Relaxed surfaces of MgAu3 (I4/mmm)

Miller indices refer to the conventional cell with roughly a = 4.1 Å, c = 16.6 Å. A slab's termination, or an adsorbate's site, needn't be the most stable one. Unless it was free, the lattice is the bulk crystal's, which may come from another functional.

A (114) slab (30 Au and 10 Mg atoms), relaxed in r2SCAN:
40
Lattice="5.8084 0 0 2.9042 10.0415 0 0 0 23.8443" pbc="T T F"
Mg 2.906 1.604 7.118
Au 5.811 1.645 7.2
Au 1.471 4.165 7.176
Au 4.34 4.165 7.176
Au 2.905 6.622 7.163
Mg 5.809 6.714 7.176
Au 4.345 9.193 7.156
Au 7.277 9.197 7.156
Mg 2.905 5.016 9.51
Mg 2.905 9.975 9.489
Au 1.457 2.481 9.578
Au 4.351 2.482 9.578
Au 5.808 4.961 9.566
Au 4.372 7.497 9.572
Au 7.245 7.495 9.573
Au 5.811 10.032 9.572
Au 1.452 0.802 11.922
Au 4.356 0.802 11.922
Au 2.903 3.291 11.932
Mg 5.808 3.343 11.936
Au 4.339 5.823 11.922
Au 7.278 5.823 11.922
Mg 5.808 8.303 11.908
Au 2.905 8.354 11.913
Au 5.806 1.614 14.272
Au 1.436 4.148 14.272
Au 4.372 4.15 14.271
Mg 2.904 6.629 14.334
Au 5.809 6.684 14.278
Au 4.351 9.165 14.266
Au 7.266 9.164 14.266
Mg 2.903 1.671 14.355
Au 5.806 10.001 16.645
Mg 5.807 0 16.727
Au 4.339 2.449 16.688
Au 1.464 2.453 16.688
Mg 5.808 4.931 16.668
Au 2.903 5.023 16.681
Au 4.337 7.48 16.668
Au 7.276 7.481 16.668

A (116) slab (72 Au and 24 Mg atoms), relaxed in r2SCAN:
96
Lattice="5.8084 0 0 0 23.9168 0 0 0 26.2557" pbc="T T F"
Au 1.509 18.888 6.899
Au 4.3 18.888 6.899
Au 1.434 1.412 7.379
Au 4.374 1.412 7.379
Au 0 3.769 7.726
Mg 2.904 3.753 7.801
Au 0 16.816 7.94
Mg 2.904 16.916 8.052
Au 1.451 6.112 8.292
Au 4.358 6.112 8.292
Mg 2.904 20.602 8.446
Au 0 20.686 8.36
Mg 2.904 8.457 8.681
Au 0 8.467 8.79
Au 1.469 22.972 9.029
Au 4.339 22.972 9.029
Au 1.462 10.843 9.182
Au 4.347 10.843 9.182
Au 2.904 13.189 9.555
Mg 0 13.254 9.577
Mg 0 1.532 9.736
Au 2.904 1.406 9.78
Au 1.464 15.63 9.997
Au 4.344 15.63 9.997
Au 1.467 3.918 10.341
Au 4.341 3.918 10.341
Mg 0 18.229 10.296
Au 2.904 18.227 10.503
Mg 0 6.334 10.749
Au 2.904 6.369 10.823
Au 1.446 20.683 10.913
Au 4.363 20.683 10.913
Au 1.457 8.778 11.324
Au 4.351 8.778 11.324
Au 0 23.155 11.548
Mg 2.904 11.25 11.641
Mg 2.904 23.183 11.552
Au 0 11.194 11.702
Au 1.428 13.676 12.116
Au 4.381 13.676 12.116
Au 1.434 1.763 12.22
Au 4.374 1.763 12.22
Mg 2.904 16.11 12.455
Au 0 16.196 12.455
Au 0 4.247 12.837
Mg 2.904 4.212 12.795
Au 1.446 18.624 12.961
Au 4.362 18.624 12.961
Au 1.458 6.672 13.295
Au 4.35 6.672 13.295
Au 2.904 21.049 13.418
Mg 0 21.083 13.46
Au 2.904 9.1 13.8
Mg 0 9.185 13.801
Au 1.47 23.533 14.036
Au 4.338 23.533 14.036
Au 1.476 11.62 14.14
Au 4.332 11.62 14.14
Mg 0 14.046 14.615
Au 2.904 14.102 14.553
Mg 0 2.112 14.704
Au 2.904 2.14 14.707
Au 1.447 16.518 14.932
Au 4.361 16.518 14.932
Au 1.459 4.613 15.342
Au 4.35 4.613 15.342
Au 0 18.927 15.433
Mg 2.904 18.962 15.507
Au 0 7.069 15.753
Au 1.437 21.378 15.915
Au 4.371 21.378 15.915
Mg 2.904 7.067 15.959
Au 1.44 9.666 16.259
Au 4.368 9.666 16.259
Mg 2.904 23.764 16.52
Au 0 23.889 16.475
Mg 2.904 12.042 16.678
Au 0 12.107 16.701
Au 1.443 14.452 17.074
Au 4.366 14.452 17.074
Au 1.435 2.324 17.227
Au 4.373 2.324 17.227
Au 2.904 16.828 17.465
Mg 0 16.839 17.575
Mg 0 4.694 17.81
Au 2.904 4.61 17.895
Au 1.453 19.184 17.964
Au 4.355 19.184 17.964
Mg 0 8.379 18.204
Au 2.904 8.48 18.315
Mg 0 21.542 18.455
Au 2.904 21.527 18.53
Au 1.47 23.884 18.876
Au 4.339 23.884 18.876
Au 1.395 6.408 19.356
Au 4.413 6.408 19.356

A (112) slab (48 Au and 16 Mg atoms), relaxed in r2SCAN:
64
Lattice="5.8084 0 0 0 17.3814 0 0 0 25.2689" pbc="T T F"
Au 1.448 4.131 7.336
Au 4.36 4.131 7.336
Au 2.904 1.813 7.83
Mg 0 1.87 7.977
Mg 0 10.525 7.96
Au 2.904 10.464 8.007
Au 1.458 8.146 8.452
Au 4.351 8.146 8.452
Au 1.47 16.945 8.557
Au 4.338 16.945 8.557
Mg 2.904 5.734 9.132
Au 0 5.815 9.086
Au 0 14.63 9.141
Mg 2.904 14.561 9.056
Au 1.437 12.254 9.575
Au 4.371 12.254 9.575
Au 1.438 3.374 10.118
Au 4.37 3.374 10.118
Mg 2.904 9.638 10.522
Mg 2.904 0.998 10.63
Au 0 9.592 10.576
Au 0 0.971 10.741
Au 1.449 7.168 11.221
Au 4.359 7.168 11.221
Au 1.457 15.982 11.318
Au 4.352 15.982 11.318
Mg 0 13.502 11.768
Au 2.904 13.56 11.8
Mg 0 4.805 12.022
Au 2.904 4.84 12.05
Au 1.475 11.155 12.414
Au 4.334 11.155 12.414
Au 1.475 2.344 12.855
Au 4.334 2.344 12.855
Mg 0 8.695 13.247
Au 2.904 8.659 13.219
Au 2.904 17.32 13.469
Mg 0 17.378 13.501
Au 1.449 6.332 14.048
Au 4.359 6.332 14.048
Au 1.457 14.899 13.951
Au 4.352 14.899 13.951
Au 0 12.529 14.528
Mg 2.904 12.502 14.639
Au 0 3.907 14.692
Mg 2.904 3.862 14.747
Au 1.438 10.126 15.151
Au 4.37 10.126 15.151
Au 1.437 1.246 15.694
Au 4.371 1.246 15.694
Mg 2.904 7.765 16.137
Au 0 16.251 16.128
Au 0 7.685 16.183
Mg 2.904 16.319 16.213
Au 1.47 13.936 16.712
Au 4.338 13.936 16.712
Au 1.458 5.353 16.817
Au 4.351 5.353 16.817
Mg 0 2.974 17.309
Au 2.904 3.036 17.262
Mg 0 11.629 17.292
Au 2.904 11.686 17.439
Au 1.448 9.368 17.933
Au 4.36 9.368 17.933

A (001) slab (12 Au and 4 Mg atoms), relaxed in r2SCAN with the first 8 atoms held:
16
Lattice="4.1071 0 0 0 4.1071 0 0 0 28.6961" pbc="T T F"
Au 2.054 0 11.256
Au 0 2.054 11.256
Au 0 0 13.269
Mg 2.054 2.054 13.345
Au 2.054 0 15.351
Au 0 2.054 15.351
Mg 0 0 17.357
Au 2.054 2.054 17.434
Au 2.054 0 7.223
Au 0 2.054 7.223
Au 0 0 9.232
Mg 2.054 2.054 9.154
Au 2.054 0 19.447
Au 0 2.054 19.447
Au 2.054 2.054 21.461
Mg 0 0 21.555
